Relaxed crystal structures

Ca2InTaO6 (P21/c), relaxed in r2SCAN+rVV10:
{"group": "P2_1/c", "cell": {"a": 5.497, "b": 5.706, "c": 9.602, "beta": 124.72}, "sites": [["Ca", "4e", 0.2329, 0.0552, 0.7474], ["In", "2a", 0, 0, 0], ["Ta", "2d", 0.5, 0, 0.5], ["O", "4e", 0.1557, 0.1893, 0.4485], ["O", "4e", 0.2554, 0.7119, 0.4403], ["O", "4e", 0.3672, 0.0407, 0.2609]]}

BiInTa2O8 (P-1), relaxed in r2SCAN+rVV10:
{"group": "P-1", "cell": {"a": 5.355, "b": 7.609, "c": 7.566, "alpha": 79.4, "beta": 91.87, "gamma": 88.54}, "sites": [["Bi", "2i", 0.2509, 0.3715, 0.379], ["In", "2i", 0.2824, 0.8672, 0.3179], ["Ta", "2i", 0.2203, 0.3189, 0.8468], ["Ta", "2i", 0.2485, 0.8252, 0.82], ["O", "2i", 0.068, 0.1036, 0.3026], ["O", "2i", 0.0057, 0.3175, 0.6121], ["O", "2i", 0.09, 0.8025, 0.0628], ["O", "2i", 0.1333, 0.5651, 0.8297], ["O", "2i", 0.3684, 0.0604, 0.8234], ["O", "2i", 0.4287, 0.2934, 0.0594], ["O", "2i", 0.5256, 0.6244, 0.3343], ["O", "2i", 0.4124, 0.8226, 0.5933]]}

BiInTa2O8 (P2/c), relaxed in r2SCAN+rVV10:
{"group": "P2/c", "cell": {"a": 10.061, "b": 5.723, "c": 5.261, "beta": 93.75}, "sites": [["In", "2e", 0, 0.6743, 0.25], ["Bi", "2f", 0.5, 0.7168, 0.25], ["Ta", "4g", 0.241, 0.1763, 0.2741], ["O", "4g", 0.3521, 0.9283, 0.5002], ["O", "4g", 0.1403, 0.8906, 0.082], ["O", "4g", 0.3695, 0.3996, 0.3899], ["O", "4g", 0.1152, 0.3781, 0.1053]]}
